Relaxed point defects in AsTeSe (C2/m)

Each is one defect in a periodic cell, named by the atoms that it adds and removes. Nearby atoms may have rearranged, and its site needn't be the most stable one. Unless it was free, the lattice is the bulk crystal's, which may come from another functional.

One Te vacancy (As20Se20Te19), relaxed in r2SCAN+rVV10:
59
Lattice="11.0651 0 0.5608 -5.5325 -9.9826 -0.2804 -5.8218 -19.9652 -15.6343" pbc="T T T"
Te -10.192 -27.923 -15.235
Te -4.659 -21.99 -14.955
Te -4.514 -25.937 -14.863
Te 0.908 -19.965 -14.658
Te 1.019 -23.976 -14.583
As -5.305 -23.946 -13.099
As 0.228 -25.967 -12.818
As -5.303 -19.965 -12.84
As 0.245 -21.94 -12.663
As 0.245 -17.99 -12.663
Se -3.007 -23.865 -12.377
Se -2.977 -19.965 -12.446
Se -3.007 -16.065 -12.377
Se 2.546 -21.949 -12.061
Se 2.546 -17.981 -12.061
Se -5.687 -21.886 -10.992
Se -5.687 -18.044 -10.992
Se -0.182 -19.965 -10.778
Se -0.204 -23.932 -10.741
Se -0.204 -15.999 -10.741
As -3.382 -22.15 -10.587
As -3.382 -17.78 -10.587
As -3.483 -13.832 -10.317
As 2.107 -19.965 -10.139
As 2.049 -16.116 -10.037
Te -4.116 -15.976 -8.505
Te 1.396 -18.018 -8.163
Te 1.416 -13.972 -8.225
Te 6.928 -11.93 -7.882
Te -7.25 -17.987 -7.38
Te -1.718 -15.991 -7.125
Te -1.718 -11.961 -7.099
Te 3.28 -9.983 -7.037
Te 3.814 -13.957 -6.844
As -2.425 -9.983 -5.233
As 3.121 -11.855 -5.117
As 3.121 -8.11 -5.117
As -2.415 -14.029 -5.013
As 3.118 -15.919 -4.732
Se -0.083 -13.926 -4.591
Se -0.116 -9.983 -4.604
Se -0.083 -6.039 -4.591
Se 5.414 -11.923 -4.385
Se 5.414 -8.043 -4.385
Se -2.789 -12.004 -3.21
Se -2.789 -7.962 -3.21
Se 2.705 -9.983 -3.019
Se 2.721 -5.867 -2.864
As -0.464 -11.953 -2.724
As -0.464 -8.012 -2.724
As 5.041 -9.983 -2.642
Se 8.253 -4.116 -2.583
As -0.519 -3.956 -2.555
As 5.014 -6.026 -2.274
Te -1.178 -9.983 -0.709
Te -1.059 -5.946 -0.661
Te 4.332 -7.995 -0.455
Te 4.473 -4.036 -0.381
Te 9.864 -1.987 -0.175
